Relaxed structures: amorphous Al52Zr31Si17 oxide

A learned potential made each cell by melting and quenching, and DFT then relaxed it at 0 K.

A cell of the glass, with its volume free (Al18O61Si6Zr11), relaxed in r2SCAN+rVV10:
96
Lattice="10.4063 0 0 0 10.4063 0 0 0 10.4063" pbc="T T T"
Zr 8.452 8.564 0.04
Al 1.599 3.775 0.157
O 2.284 9.618 0.242
O 2.091 6.961 0.264
O 0.044 8.096 0.422
Zr 4.311 10.072 0.534
Al 3.614 6.143 0.62
Si 1.537 8.365 0.946
O 2.964 4.451 1.016
O 0.082 3.785 1.134
O 4.431 8.087 1.071
Al 7.413 0.634 1.16
O 0.407 0.697 1.305
Si 7.141 5.37 1.338
O 7.746 2.242 1.596
O 6.717 6.945 1.565
O 5.886 0 1.779
O 8.383 9.679 1.838
O 8.611 5.233 1.996
O 6.108 4.417 2.141
O 3.515 0.339 2.339
O 4.24 6.078 2.329
Si 5.251 7.38 2.281
Si 10.14 4.768 2.402
O 1.588 8.654 2.534
O 0.728 6.044 2.551
Zr 3.887 4.026 2.818
Zr 1.6 0.671 2.856
Al 6.83 2.972 2.856
O 5.144 2.352 3.238
O 2.103 2.588 3.19
Al 5.155 0.494 3.328
Al 1.439 7.263 3.612
O 5.354 8.147 3.65
Al 8.361 9.927 3.607
O 10.201 3.992 3.816
O 9.926 0.357 3.993
O 6.96 0.598 4.079
O 7.575 3.242 4.419
O 2.914 4.644 4.404
O 8.216 8.457 4.395
O 2.912 7.272 4.577
Al 1.481 3.511 4.789
O 4.354 10.248 4.797
O 5.464 5.116 5.02
O 0.411 7.448 5.023
O 1.789 0.371 5.066
Al 4.282 8.401 5.098
Al 6.932 1.848 5.344
Al 9.105 7.399 5.334
Si 0.217 0.741 5.426
O 8.177 5.88 5.385
O 0.228 2.347 5.62
Al 3.447 1.062 5.724
Zr 9.144 3.931 5.728
O 2.798 2.682 5.834
Al 6.455 6.274 5.842
O 0.744 4.822 5.973
O 5.337 2.121 6.061
Zr 4.249 4.082 6.179
O 5.69 7.881 6.27
Zr 1.913 6.484 6.358
O 8.244 2.049 6.488
O 3.138 8.525 6.591
O 9.982 10.302 6.652
O 3.423 5.582 7.137
O 9.082 7.746 7.078
O 3.704 0.627 7.411
O 6.585 0.005 7.502
O 6.662 5.814 7.574
O 8.918 4.662 7.748
Al 0.07 8.845 7.671
Si 3.182 9.541 7.823
Al 5.983 8.735 7.852
O 5.027 3.699 8.141
Al 8.228 6.544 8.11
O 0.99 7.32 8.051
Zr 8.41 0.777 8.156
O 1.627 9.817 8.229
Zr 5.49 1.753 8.269
O 4.428 9.079 8.815
O 7.36 2.407 8.912
Al 5.803 5.063 8.925
O 7.181 7.954 8.906
O 9.632 9.639 9.049
O 9.87 2.021 9.072
O 0.751 4.8 9.404
Zr 9.058 3.834 9.52
Al 0.547 6.549 9.612
O 9.135 6.506 9.64
Zr 0.919 0.738 9.819
O 4.748 5.984 9.818
O 2.08 2.236 9.944
O 4.751 1.32 9.998
O 7.495 10.37 9.97
O 7.183 4.832 10.175

A cell of the glass, with its volume free (Al20O64Si6Zr11), relaxed in r2SCAN+rVV10:
101
Lattice="10.7226 0 0 0 10.7226 0 0 0 10.7226" pbc="T T T"
O 0.981 1.921 0.196
Al 2.303 8.907 0.44
Al 7.068 1.721 0.615
Al 10.265 2.94 0.565
O 9.316 7.545 0.728
O 6.283 3.291 0.804
O 7.964 5.443 0.907
O 6.091 0.287 1.104
O 10.345 10.278 1.075
Al 4.334 0.313 1.427
Al 4.056 5.935 1.491
Zr 7.233 7.601 1.489
O 1.009 8.231 1.453
O 3.511 9.473 1.511
Si 6.772 4.576 1.567
Si 9.924 8.812 1.613
O 3.337 1.839 1.692
O 5.77 5.841 1.84
O 8.293 9.324 1.989
O 7.857 1.441 2.244
O 3.5 4.455 2.165
O 9.906 3.285 2.333
O 6.018 8.769 2.631
Al 7.035 10.474 2.598
O 3.365 7.004 2.795
Al 3.848 2.902 2.962
O 7.256 4.143 3.106
O 1.167 5.557 3.149
Al 8.388 2.722 3.25
O 10.084 8.197 3.184
O 4.62 0.124 3.33
Zr 1.391 7.661 3.45
Al 0.04 4.305 3.532
O 7.448 6.737 3.569
Al 2.928 5.194 3.769
Zr 4.412 8.895 3.78
O 5.255 2.593 3.928
O 2.695 3.411 4.205
Al 6.453 5.387 4.221
O 7.065 0.018 4.363
O 4.707 5.219 4.396
O 2.345 9.171 4.388
O 9.467 4.967 4.584
Zr 9.137 6.955 4.597
O 8.674 2.296 4.933
O 0.501 3.278 4.874
Zr 5.208 1.134 5.232
O 2.489 6.067 5.336
O 0.348 7.421 5.253
O 2.655 1.188 5.398
Al 8.035 0.752 5.631
Si 1.941 2.67 5.567
O 4.962 7.646 5.57
O 4.441 10.027 5.76
Al 2.592 10.136 5.923
O 6.756 5.466 5.969
Zr 4.3 5.807 6.313
Zr 9.751 3.487 6.395
O 8.679 7.408 6.429
O 9.381 10.556 6.381
O 6.648 1.136 6.588
O 2.726 3.646 6.678
O 0.65 2.252 6.839
Zr 1.102 6.522 6.886
Al 4.894 8.779 7.048
O 2.997 8.67 7.134
O 1.33 10.408 7.189
Al 10.672 0.746 7.299
O 10.484 5.138 7.253
O 6.826 8.561 7.524
O 4.341 1.831 7.614
O 4.874 4.442 7.734
Zr 7.142 6.437 7.684
O 8.907 2.111 7.755
Zr 9.172 8.904 7.755
Si 3.726 3.307 7.959
O 2.72 6.02 8.043
O 0.396 8.09 8.097
O 4.976 7.065 8.167
Al 1.864 9.148 8.416
O 5.091 9.941 8.544
O 7.933 5.027 8.804
Al 5.115 0.939 8.91
O 8.615 7.454 8.948
O 10.146 0.404 8.957
O 8.014 10.243 9.034
Si 8.419 1.201 9.068
Si 3.67 6.726 9.169
Al 6.556 9.207 9.188
O 3.021 3.286 9.409
O 6.762 1.523 9.487
O 2.812 8.029 9.67
O 1.645 10.058 9.963
Zr 9.22 5.836 10.099
O 4.026 0.922 10.314
Al 0.326 0.334 10.47
O 10.51 4.449 10.505
O 3.997 5.971 10.514
O 6.432 8.093 10.498
O 8.876 1.938 10.561
Al 2.809 2.156 10.713

A cell of the glass, with its volume free (Al18O61Si6Zr11), relaxed in r2SCAN+rVV10:
96
Lattice="10.5982 0 0 0 10.5982 0 0 0 10.5982" pbc="T T T"
O 3.241 4.277 0.439
Al 0.421 7.319 0.392
O 4.454 6.552 0.596
O 6.022 4.486 0.667
O 0.346 5.311 0.734
O 5.997 9.91 0.662
Zr 10.097 3.372 0.862
Si 4.563 4.976 1.082
O 5.952 1.758 1.309
Zr 7.618 0.372 1.531
O 8.363 2.423 1.515
O 3.276 1.786 1.632
Al 6.776 3.234 1.579
Zr 4.959 8.398 1.663
O 0.14 7.479 2.17
O 0.577 2.371 2.274
Al 4.816 1.063 2.478
O 6.64 7.964 2.486
O 9.492 4.552 2.583
O 9.286 10.468 2.607
O 4.409 4.737 2.717
Al 0.15 5.765 2.698
O 4.173 10.005 2.729
Zr 2.622 3.113 3.089
O 1.757 5.052 3.1
O 3.809 7.439 3.12
O 6.93 3.842 3.246
O 6.566 0.364 3.265
Al 10.305 1.193 3.307
O 4.518 2.194 3.831
Al 8.589 3.779 3.855
Al 5.721 4.897 3.947
Zr 10.472 8.873 3.854
O 0.712 0.024 4.057
Al 6.849 7.842 4.204
O 9.238 2.195 4.386
Zr 2.475 6.531 4.414
O 1.814 8.386 4.388
O 0.044 6.429 4.504
Zr 3.778 9.23 4.626
O 6.054 6.4 4.691
O 8.51 8.225 4.667
O 2.102 2.601 4.818
Al 6.843 0.011 4.941
O 5.918 9.132 5.078
O 8.527 4.868 5.176
Al 5.225 2.502 5.419
O 5.158 4.236 5.476
O 3.418 0.214 5.575
O 6.776 1.708 5.587
Si 9.74 5.745 5.751
O 3.829 7.465 5.753
O 8.364 10.445 5.874
Al 8.563 1.612 5.955
O 2.705 5.207 6.126
O 10.571 8.974 6.143
Al 2.598 1.654 6.227
O 0.156 4.67 6.395
Al 8.832 8.664 6.422
Zr 4.844 5.996 6.667
O 1.191 0.722 6.815
O 4.358 2.118 6.916
O 9.208 6.826 6.851
Si 1.591 4.531 7.11
Si 0.829 9.797 7.225
O 9.272 2.342 7.347
O 1.84 2.928 7.419
O 6.596 6.155 7.416
O 1.996 9.046 8.015
O 8.242 8.789 8.116
O 5.502 0.137 8.325
Si 5.207 1.746 8.338
O 6.644 2.505 8.406
O 10.366 10.324 8.419
O 1.47 5.181 8.547
O 4.027 6.495 8.52
Zr 0.481 1.78 8.592
Al 8.27 3.017 8.68
Zr 8.012 6.514 8.753
O 8.477 4.64 9.288
Zr 6.65 9.457 9.377
O 4.251 2.253 9.499
Al 9.669 9.181 9.61
O 2.016 0.773 9.72
Al 2.145 9.619 9.689
O 9.483 2.251 9.809
O 6.556 7.551 9.776
Si 3.563 7.137 9.88
O 9.587 7.41 9.927
O 1.282 3.086 10.23
Al 1.741 4.912 10.219
O 3.647 8.745 10.22
O 2.067 6.735 10.409
O 8.381 10.114 10.379
Al 2.896 2.166 10.537
O 0.698 9.064 10.543

A cell of the glass, with its volume free (Al18O61Si6Zr11), relaxed in r2SCAN+rVV10:
96
Lattice="10.3007 0 0 0 10.3007 0 0 0 10.3007" pbc="T T T"
O 1.439 3.748 0.084
O 6.937 8.518 0.133
Zr 0.569 6.976 0.334
Al 2.974 4.485 0.577
O 2.688 1.364 0.92
O 7.977 0.344 1.014
Al 1.159 2.258 1.019
Al 5.768 7.447 1.038
O 6.479 2.971 1.126
O 2.314 6.052 1.206
O 1.491 8.662 1.23
O 4.111 8.263 1.258
O 0.128 0.83 1.403
O 8.995 7.066 1.483
Al 8.139 8.804 1.531
O 5.635 0.569 1.796
Zr 3.776 10.241 1.841
O 5.023 6.055 1.898
Si 0.675 9.783 2.089
O 3.558 3.842 2.172
Al 3.474 6.879 2.243
Al 7.184 1.576 2.26
O 6.747 8.221 2.533
O 1.177 2.926 2.736
O 9.575 9.201 2.673
O 8.721 2.411 2.784
Zr 5.757 4.263 2.875
O 7.47 5.309 2.877
Si 8.766 6.222 2.907
O 10.111 5.245 2.967
O 1.846 10.212 3.116
Al 9.895 3.511 3.382
Si 2.583 3.476 3.477
O 7.606 0.34 3.717
O 6.461 2.578 3.722
O 4.119 9.571 3.734
O 2.906 7.287 3.879
O 9.093 7.1 4.235
Zr 6.082 9.38 4.181
O 3.305 2.287 4.254
O 2.064 4.714 4.379
Al 2.497 9.145 4.426
Al 8.021 2.008 4.543
O 4.842 4.885 4.475
Zr 0.817 6.379 4.768
O 0.888 8.464 4.821
Zr 9.316 9.393 4.815
O 9.314 3.458 5.034
O 9.612 0.971 5.166
O 5.55 7.644 5.21
O 5.443 0.556 5.603
Al 3.877 1.357 5.59
Zr 4.113 6.255 5.654
O 7.566 9.026 5.701
O 2.629 0.036 5.805
O 2.213 6.603 6.318
O 7.663 2.012 6.377
Al 9.513 2.386 6.468
O 10.168 5.972 6.543
Al 1.339 0.12 7.031
O 4.506 2.44 6.954
Al 6.158 1.397 7.1
O 0.795 1.796 7.072
Zr 6.445 8.088 7.082
O 10.195 9.364 7.085
O 4.419 4.941 7.296
O 6.686 6.043 7.349
O 4.358 7.793 7.356
Al 1.308 5.956 7.723
O 9.587 3.611 7.836
O 2.022 4.302 7.772
Zr 8.657 5.45 7.832
O 6.068 9.977 7.95
Si 3.613 3.608 7.978
O 8.333 7.775 7.991
Si 9.276 9.035 8.405
O 2.245 9.807 8.439
Al 0.98 2.964 8.522
O 2.841 2.298 8.639
Al 5.525 5.414 8.685
O 8.522 0.122 8.857
O 6.432 2.022 8.96
O 2.027 7.006 9.026
O 10.148 5.877 9.108
Zr 3.587 8.239 9.067
O 7.056 4.596 9.305
Al 2.642 0.844 9.507
O 4.179 4.267 9.532
O 0.701 1.498 9.584
O 5.182 6.883 9.637
O 9.995 8.641 9.805
Zr 6.35 0.105 9.912
O 4.221 10.16 9.93
Si 7.202 3.112 9.97
Al 9.344 1.016 10.211
O 8.719 2.658 10.186

A cell of the glass, with its volume free (Al18O61Si6Zr11), relaxed in r2SCAN+rVV10:
96
Lattice="10.6605 0 0 0 10.6605 0 0 0 10.6605" pbc="T T T"
Al 10.059 3.158 0.076
O 6.317 10.465 0.092
Zr 5 1.285 0.441
O 2.659 6.884 0.482
Al 8.813 6.927 0.532
O 10.607 6.918 0.474
O 8.447 8.664 0.549
Zr 1.367 5.217 0.615
O 10.355 1.632 0.825
Al 4.407 6.539 0.769
O 5.048 8.175 0.829
O 2.811 1.126 0.853
O 9.905 4.514 1.161
Zr 1.171 8.321 1.203
O 2.673 3.818 1.277
O 5.75 2.052 2.04
O 4.764 5.431 2.069
O 8.264 6.397 2.139
O 8.313 0.41 2.156
Si 9.632 1.351 2.231
Al 8.446 9.346 2.172
O 4.434 10.494 2.306
Si 2.938 0.495 2.368
Al 5.189 8.901 2.483
O 10.162 8.916 2.485
Al 8.779 4.628 2.557
O 1.503 5.614 2.64
O 1.945 9.866 2.578
O 8.891 2.73 2.715
O 7.022 4.157 2.837
O 6.94 8.692 2.894
Al 7.119 2.331 3.024
Zr 2.838 3.895 3.174
Si 5.742 5.047 3.301
O 10.622 0.756 3.365
O 2.657 1.716 3.418
O 4.102 7.927 3.372
Al 7.648 7.174 3.647
Al 0.581 9.591 3.725
O 9.408 5.187 4.085
O 6.311 6.228 4.22
O 1.109 3.635 4.298
O 4.756 4.118 4.253
O 1.26 7.868 4.273
Zr 0.549 5.665 4.455
O 7.161 1.797 4.642
Al 3.026 7.489 4.596
O 8.802 7.969 4.686
O 2.911 5.687 4.942
Zr 0.803 1.725 5.09
O 0.851 10.215 5.342
O 7.837 10.16 5.733
Si 7.911 1.118 5.852
Al 4.207 4.826 5.862
O 9.576 1.56 6.051
O 3.085 8.303 6.142
Si 8.385 8.668 6.096
O 2.286 1.814 6.235
O 0.324 6.584 6.264
Zr 0.961 8.627 6.617
O 7.249 7.692 6.738
O 4.499 3.329 6.794
O 4.533 0.133 6.961
Al 3.814 1.68 7.03
O 9.684 8.848 7.059
O 1.168 4.276 7.207
O 7.462 1.627 7.32
O 4.525 5.9 7.253
Al 3.7 9.369 7.412
Si 0.546 5.714 7.632
O 2.017 9.774 7.964
O 6.798 4.817 8.096
Zr 9.249 1.583 8.259
O 9.785 5.511 8.305
O 1.619 6.783 8.325
Zr 6.308 6.871 8.252
O 0.664 1.713 8.605
Al 1.787 3.29 8.559
Al 3.367 6.437 8.647
O 4.284 8.095 8.596
O 3.221 2.154 8.714
Zr 4.92 3.992 8.754
Al 8.339 4.84 8.95
O 2.971 4.69 9.105
O 6.667 8.655 9.145
O 8.924 0.044 9.29
O 8.804 3.2 9.497
Zr 2.021 0.412 9.597
O 4.912 5.975 9.813
O 3.958 10.398 9.756
O 7.844 6.227 9.916
O 5.695 2.753 9.982
O 0.797 3.807 9.953
Al 5.15 9.141 9.977
Al 7.742 9.721 10.014
O 1.035 9.626 10.538

A cell of the glass, with its volume free (Al18O61Si6Zr11), relaxed in r2SCAN+rVV10:
96
Lattice="10.5235 0 0 0 10.5235 0 0 0 10.5235" pbc="T T T"
Zr 0.22 6.622 0.145
Zr 6.204 0.406 0.239
O 8.211 10.323 0.159
O 1.427 1.162 0.284
O 7.897 3.9 0.341
O 4.05 0.186 0.511
Al 0.98 2.993 0.588
Zr 5.399 5.967 0.818
O 9.836 2.153 0.924
O 6.879 7.42 0.889
Zr 10.131 10.513 0.918
O 0.461 4.901 1.079
O 2.04 6.936 1.148
Zr 2.999 8.716 1.232
Si 8.42 2.87 1.411
O 9.66 7.845 1.374
O 7.247 1.774 1.756
O 3.893 5.015 1.78
O 4.629 7.709 1.806
Al 2.145 5.195 1.888
O 1.07 9.526 2.024
O 1.922 3.28 2.105
O 6.391 9.932 2.175
Al 6.257 8.222 2.478
O 6.258 5.318 2.562
O 9.015 10.279 2.735
O 8.844 3.608 2.801
O 3.358 9.682 2.981
Al 7.285 0.62 3.176
O 7.763 7.586 3.237
Zr 9.626 8.414 3.349
Zr 8.077 5.552 3.498
Si 1.849 2.782 3.641
Al 1.775 10.171 3.601
O 1.294 1.294 3.7
O 2.292 5.561 3.689
O 10.053 6.376 3.881
Zr 4.498 5.049 3.987
O 5.532 0.735 4.161
O 3.37 2.996 4.23
O 0.6 3.662 4.323
O 5.542 8.413 4.298
Al 4.482 9.814 4.323
Al 9.394 2.9 4.434
O 8.152 1.52 4.477
O 0.688 9.129 4.527
O 5.772 3.564 4.733
Al 0.821 5.45 4.654
Al 4.797 2.134 4.926
O 6.724 5.953 4.984
O 8.555 4.328 5.11
O 3.012 10.125 5.371
Al 6.595 7.639 5.512
O 8.22 8.433 5.523
O 4.309 5.641 5.8
Al 6.977 4.247 5.891
O 9.806 2.327 6.111
Al 1.48 9.059 6.084
Al 8.283 1.473 6.288
O 2.15 7.463 6.397
O 4.516 1.56 6.545
O 0.657 5.33 6.462
O 7.027 2.596 6.844
O 10.406 8.726 7.04
Si 8.805 8.976 6.956
O 1.799 2.86 7.103
Al 0.215 3.487 7.061
O 5.773 7.689 7.107
O 8.364 10.517 7.111
Al 3.256 0.426 7.16
O 6.865 5.12 7.382
Si 1.657 6.313 7.403
O 1.704 10.136 7.486
Al 5.556 2.266 7.832
Zr 4.845 5.719 7.83
O 4.373 9.764 7.785
O 2.769 5.336 8.024
O 4.545 3.662 8.09
O 8.161 8.09 8.127
Al 2.795 3.385 8.418
O 9.64 3.909 8.353
Si 5.175 8.566 8.394
Al 0.936 8.987 8.62
O 1.044 7.111 8.737
O 3.187 1.414 8.78
Zr 8.02 4.747 9.044
O 4.415 7.344 9.191
O 6.146 1.696 9.352
O 6.199 9.221 9.524
O 5.965 5.26 9.627
O 8.933 6.342 9.821
O 1.991 3.667 9.914
O 10.232 9.141 9.856
O 2.285 9.461 9.87
Si 2.763 0.54 10.065
Zr 8.117 8.342 10.083
